Relaxed structures: P63/mmc MoS2(0001) on Pcca BiGaO3(010)

6 cells of MoS2(0001) on 1 of BiGaO3(010), with [1-100] along [100]; the film is strained by +3.7% and −1.6% in the plane and +0.1% along its normal. The learned potential PET-MAD placed the film on the substrate, for up to three pairs of terminations. DFT then relaxed up to 6 Å on each side of the interface, with the rest of the substrate held and the rest of the film rigid, and the same atoms of each slab alone.

The interface (16 Bi, 16 Ga, 24 Mo, 48 O and 48 S atoms), relaxed in r2SCAN+rVV10:
152
Lattice="5.4134 0 0 0 9.8779 0 0 0 60.48" pbc="T T F"
Bi 4.072 3.825 7.897
Bi 4.05 8.764 7.9
O 3.365 0.683 8.59
O 2.163 4.088 8.594
O 4.756 5.623 8.587
O 0.546 9.03 8.594
O 5.036 2.805 9.545
O 3.084 7.744 9.545
Ga 1.305 3.537 10.084
Ga 1.401 8.476 10.085
Ga 3.898 1.407 10.158
Ga 4.221 6.343 10.159
O 2.5 2.376 10.918
O 0.205 7.316 10.917
O 4.879 0.551 11.461
O 0.538 4.495 11.478
O 3.241 5.491 11.465
O 2.169 9.433 11.479
Bi 1.331 1.16 12.691
Bi 4.071 3.86 12.678
Bi 1.375 6.098 12.69
Bi 4.05 8.799 12.675
O 3.219 0.504 13.872
O 2.194 4.435 13.872
O 4.901 5.443 13.872
O 0.512 9.374 13.872
O 0 2.47 14.539
O 2.707 7.408 14.539
Ga 4.06 1.39 15.257
Ga 1.353 3.549 15.257
Ga 4.06 6.329 15.257
Ga 1.353 8.488 15.257
O 2.707 2.47 15.974
O 0 7.408 15.974
O 4.901 0.504 16.641
O 0.512 4.435 16.641
O 3.219 5.443 16.641
O 2.194 9.374 16.641
Bi 1.353 1.125 17.828
Bi 4.06 3.814 17.828
Bi 1.353 6.064 17.828
Bi 4.06 8.753 17.828
O 3.219 0.504 19.015
O 2.194 4.435 19.015
O 4.901 5.443 19.015
O 0.512 9.374 19.015
O 0 2.47 19.682
O 2.707 7.408 19.682
Ga 4.06 1.39 20.4
Ga 1.353 3.549 20.4
Ga 4.06 6.329 20.4
Ga 1.353 8.488 20.4
O 2.707 2.47 21.117
O 0 7.408 21.117
O 4.901 0.504 21.784
O 0.512 4.435 21.784
O 3.219 5.443 21.784
O 2.194 9.374 21.784
Bi 1.364 1.077 22.983
Bi 4.037 3.784 22.964
Bi 1.342 6.017 22.983
Bi 4.082 8.723 22.965
O 3.227 0.421 24.197
O 2.182 4.408 24.206
O 4.893 5.359 24.197
O 0.524 9.345 24.207
O 5.214 2.548 24.734
O 2.905 7.488 24.737
Ga 1.181 3.545 25.486
Ga 1.525 8.485 25.491
Ga 4.011 1.401 25.568
Ga 4.108 6.339 25.568
O 2.332 2.149 26.09
O 0.374 7.087 26.094
O 4.854 0.872 27.075
O 0.672 4.255 27.071
O 3.265 5.807 27.075
O 2.032 9.199 27.074
Bi 1.365 1.139 27.737
Bi 1.341 6.07 27.737
S 2.697 0.339 30.979
S 5.39 1.992 30.976
S 2.689 3.637 30.963
S 5.39 5.28 30.977
S 2.698 6.935 30.978
S 5.401 8.577 30.969
Mo 4.515 0.343 32.521
Mo 1.803 1.992 32.513
Mo 4.507 3.637 32.519
Mo 1.804 5.283 32.513
Mo 4.515 6.931 32.52
Mo 1.805 8.576 32.519
S 2.691 0.347 34.062
S 5.398 1.992 34.062
S 2.687 3.637 34.059
S 5.398 5.282 34.062
S 2.692 6.928 34.062
S 5.4 8.576 34.065
S 4.555 0.347 37.158
S 1.848 1.993 37.158
S 4.555 3.639 37.158
S 1.848 5.286 37.158
S 4.555 6.932 37.158
S 1.848 8.578 37.158
Mo 2.733 0.347 38.705
Mo 0.027 1.994 38.705
Mo 2.733 3.64 38.705
Mo 0.027 5.286 38.705
Mo 2.733 6.933 38.705
Mo 0.027 8.579 38.705
S 4.553 0.347 40.253
S 1.847 1.994 40.253
S 4.553 3.64 40.253
S 1.847 5.286 40.253
S 4.553 6.932 40.253
S 1.847 8.579 40.253
S 2.739 0.346 43.366
S 0.032 1.992 43.366
S 2.739 3.638 43.366
S 0.032 5.285 43.366
S 2.739 6.931 43.366
S 0.032 8.577 43.366
Mo 4.56 0.345 44.912
Mo 1.853 1.991 44.912
Mo 4.56 3.637 44.912
Mo 1.853 5.284 44.912
Mo 4.56 6.93 44.912
Mo 1.853 8.576 44.912
S 2.74 0.344 46.46
S 0.033 1.99 46.46
S 2.74 3.637 46.46
S 0.033 5.283 46.46
S 2.74 6.929 46.46
S 0.033 8.576 46.46
S 4.558 0.349 49.51
S 1.851 1.995 49.51
S 4.558 3.641 49.51
S 1.851 5.288 49.51
S 4.558 6.934 49.51
S 1.851 8.58 49.51
Mo 2.736 0.348 51.057
Mo 0.03 1.994 51.057
Mo 2.736 3.64 51.057
Mo 0.03 5.287 51.057
Mo 2.736 6.933 51.057
Mo 0.03 8.579 51.057
S 4.557 0.348 52.604
S 1.851 1.994 52.604
S 4.557 3.641 52.604
S 1.851 5.287 52.604
S 4.557 6.934 52.604
S 1.851 8.58 52.604

The strained slab of P63/mmc MoS2(0001) alone (24 Mo and 48 S atoms), relaxed in r2SCAN+rVV10:
72
Lattice="5.4134 0 0 0 9.8779 0 0 0 35.84" pbc="T T F"
S 2.683 0.361 7.11
S 5.39 2.007 7.11
S 2.683 3.654 7.11
S 5.39 5.3 7.11
S 2.683 6.946 7.11
S 5.39 8.592 7.11
Mo 4.503 0.361 8.652
Mo 1.797 2.007 8.652
Mo 4.504 3.654 8.652
Mo 1.797 5.3 8.652
Mo 4.504 6.946 8.652
Mo 1.797 8.592 8.652
S 2.683 0.36 10.196
S 5.389 2.007 10.196
S 2.683 3.653 10.196
S 5.389 5.299 10.196
S 2.683 6.946 10.196
S 5.389 8.592 10.196
S 4.501 0.357 13.268
S 1.794 2.003 13.268
S 4.501 3.65 13.268
S 1.794 5.296 13.268
S 4.501 6.942 13.268
S 1.794 8.588 13.268
Mo 2.679 0.357 14.815
Mo 5.386 2.004 14.815
Mo 2.679 3.65 14.815
Mo 5.386 5.296 14.815
Mo 2.679 6.943 14.815
Mo 5.386 8.589 14.815
S 4.499 0.357 16.363
S 1.793 2.003 16.363
S 4.499 3.65 16.363
S 1.793 5.296 16.363
S 4.499 6.942 16.363
S 1.793 8.589 16.363
S 2.685 0.356 19.476
S 5.392 2.002 19.476
S 2.685 3.648 19.476
S 5.392 5.295 19.476
S 2.685 6.941 19.476
S 5.392 8.587 19.476
Mo 4.506 0.355 21.023
Mo 1.8 2.001 21.023
Mo 4.506 3.647 21.023
Mo 1.8 5.294 21.023
Mo 4.506 6.94 21.023
Mo 1.8 8.586 21.023
S 2.686 0.354 22.57
S 5.393 2.001 22.57
S 2.686 3.647 22.57
S 5.393 5.293 22.57
S 2.686 6.939 22.57
S 5.393 8.586 22.57
S 4.504 0.359 25.621
S 1.798 2.005 25.621
S 4.504 3.651 25.621
S 1.798 5.298 25.621
S 4.504 6.944 25.621
S 1.798 8.59 25.621
Mo 2.682 0.358 27.168
Mo 5.389 2.004 27.168
Mo 2.682 3.65 27.168
Mo 5.389 5.297 27.168
Mo 2.682 6.943 27.168
Mo 5.389 8.589 27.168
S 4.503 0.358 28.714
S 1.797 2.005 28.714
S 4.503 3.651 28.714
S 1.797 5.297 28.714
S 4.503 6.944 28.714
S 1.797 8.59 28.714
